Relaxed surfaces of CdS (F-43m)

Miller indices refer to the conventional cell with roughly a = 5.8 Å. A slab's termination, or an adsorbate's site, needn't be the most stable one. Unless it was free, the lattice is the bulk crystal's, which may come from another functional.

A (110) slab (4 Cd and 4 S atoms), relaxed in RPBE:
8
Lattice="4.2479 0 0 0 6.0075 0 0 0 20.7519" pbc="T T F"
S 2.124 1.449 7.042
Cd 0 0.258 7.666
Cd 2.124 2.904 9.147
S 0 4.399 9.388
S 2.124 1.395 11.364
Cd 0 5.907 11.605
Cd 2.124 3.262 13.086
S 0 4.453 13.71

A (110) slab with H added as an adsorbate (8 Cd, 1 H and 8 S atoms), relaxed in RPBE with the first 8 atoms held:
17
Lattice="4.2479 6.0075 0 -4.2479 6.0075 0 0 0 20.7519" pbc="T T F"
S -2.124 7.456 5.792
S 2.124 7.456 5.792
Cd 0 0.258 6.416
Cd 0 6.266 6.416
Cd -2.124 8.911 7.897
Cd 2.124 8.911 7.897
S 0 4.399 8.138
S 0 10.406 8.138
S -2.108 7.438 10.172
S 2.11 7.438 10.171
Cd 0.001 12.008 10.181
Cd 0.001 5.875 10.357
Cd -1.821 3.066 12.083
Cd 1.817 3.059 12.09
S -0.001 10.241 12.256
S -0.001 4.672 12.67
H -0.001 11.078 13.322

A (110) slab with H added as an adsorbate (8 Cd, 1 H and 8 S atoms, net moment 0.8 μB), relaxed in RPBE with the first 8 atoms held:
17
Lattice="4.2479 6.0075 0 -4.2479 6.0075 0 0 0 20.7519" pbc="T T F"
S -2.124 7.456 5.792
S 2.124 7.456 5.792
Cd 0 0.258 6.416
Cd 0 6.266 6.416
Cd -2.124 8.911 7.897
Cd 2.124 8.911 7.897
S 0 4.399 8.138
S 0 10.406 8.138
S 2.116 7.394 10.121
Cd -4.184 6.015 10.189
S -2.096 7.48 10.163
Cd -0.035 5.88 10.366
Cd -1.928 3.225 11.799
S -0.037 10.257 12.202
Cd 1.758 2.719 12.523
S -0.064 4.592 12.587
H 0.259 11.064 13.249

A (110) slab with H added as an adsorbate (8 Cd, 1 H and 8 S atoms), relaxed in RPBE with the first 8 atoms held:
17
Lattice="4.2479 6.0075 0 -4.2479 6.0075 0 0 0 20.7519" pbc="T T F"
S -2.124 7.456 5.792
S 2.124 7.456 5.792
Cd 0 0.258 6.416
Cd 0 6.266 6.416
Cd -2.124 8.911 7.897
Cd 2.124 8.911 7.897
S 0 4.399 8.138
S 0 10.406 8.138
S -2.125 7.453 10.174
S 2.123 7.454 10.172
Cd -0.002 5.931 10.324
Cd -0.002 11.893 10.33
Cd 2.142 3.288 11.942
Cd -2.116 3.269 11.954
S 0.006 4.541 12.489
S 0.01 9.058 13.505
H 0.015 10.335 13.955

A (110) slab with H added as an adsorbate (8 Cd, 1 H and 8 S atoms, net moment 0.8 μB), relaxed in RPBE with the first 8 atoms held:
17
Lattice="4.2479 6.0075 0 -4.2479 6.0075 0 0 0 20.7519" pbc="T T F"
S -2.124 7.456 5.792
S 2.124 7.456 5.792
Cd 0 0.258 6.416
Cd 0 6.266 6.416
Cd -2.124 8.911 7.897
Cd 2.124 8.911 7.897
S 0 4.399 8.138
S 0 10.406 8.138
S -2.151 7.434 10.179
S 2.085 7.483 10.152
Cd -0.037 5.926 10.332
Cd 4.166 5.895 10.329
Cd 2.392 3.441 11.8
Cd -1.877 3.135 12.055
S 0.145 4.522 12.474
S 0.196 9.051 13.475
H 0.259 10.321 13.938

A (110) slab with H added as an adsorbate (8 Cd, 1 H and 8 S atoms), relaxed in RPBE with the first 8 atoms held:
17
Lattice="4.2479 6.0075 0 -4.2479 6.0075 0 0 0 20.7519" pbc="T T F"
S -2.124 7.456 5.792
S 2.124 7.456 5.792
Cd 0 0.258 6.416
Cd 0 6.266 6.416
Cd -2.124 8.911 7.897
Cd 2.124 8.911 7.897
S 0 4.399 8.138
S 0 10.406 8.138
S 2.13 7.399 10.143
Cd -0.058 6.008 10.189
S -2.154 7.473 10.17
Cd 0.026 11.881 10.366
Cd 1.939 9.234 11.832
S 0.051 4.269 12.233
Cd -1.726 8.756 12.451
S 0.075 10.623 12.621
H -0.227 5.112 13.259

A (110) slab with H added as an adsorbate (8 Cd, 1 H and 8 S atoms), relaxed in RPBE with the first 8 atoms held:
17
Lattice="4.2479 6.0075 0 -4.2479 6.0075 0 0 0 20.7519" pbc="T T F"
S -2.124 7.456 5.792
S 2.124 7.456 5.792
Cd 0 0.258 6.416
Cd 0 6.266 6.416
Cd -2.124 8.911 7.897
Cd 2.124 8.911 7.897
S 0 4.399 8.138
S 0 10.406 8.138
S -2.116 7.207 9.951
S 2.141 7.396 10.141
Cd 0.147 5.762 10.43
Cd -0.123 11.754 10.433
H -2.121 8.037 11.023
Cd -2.086 3.208 11.915
S -0.108 4.57 12.629
S 0.172 10.573 12.628
Cd 2.156 3.705 13.441

A (110) slab with H added as an adsorbate (8 Cd, 1 H and 8 S atoms, net moment 1 μB), relaxed in RPBE with the first 8 atoms held:
17
Lattice="4.2479 6.0075 0 -4.2479 6.0075 0 0 0 20.7519" pbc="T T F"
S -2.124 7.456 5.792
S 2.124 7.456 5.792
Cd 0 0.258 6.416
Cd 0 6.266 6.416
Cd -2.124 8.911 7.897
Cd 2.124 8.911 7.897
S 0 4.399 8.138
S 0 10.406 8.138
S 2.208 7.34 10.134
S -2.044 7.491 10.146
H -2.553 4.693 10.441
Cd -4.142 5.906 10.401
Cd 0.028 5.893 10.379
Cd -2.062 3.279 11.787
Cd 2.151 3.302 11.908
S 0.039 4.478 12.52
S 0.027 10.442 12.599

A (110) slab (8 Cd and 8 S atoms), relaxed in RPBE with the first 8 atoms held:
16
Lattice="4.2479 6.0075 0 -4.2479 6.0075 0 0 0 20.7519" pbc="T T F"
S -2.124 7.456 5.792
S 2.124 7.456 5.792
Cd 0 0.258 6.416
Cd 0 6.266 6.416
Cd -2.124 8.911 7.897
Cd 2.124 8.911 7.897
S 0 4.399 8.138
S 0 10.406 8.138
S -2.124 7.402 10.113
S 2.123 7.402 10.114
Cd -0.001 5.909 10.354
Cd -0.001 11.919 10.353
Cd -2.125 3.266 11.832
Cd 2.123 3.265 11.833
S -0.001 4.452 12.458
S -0.001 10.46 12.456
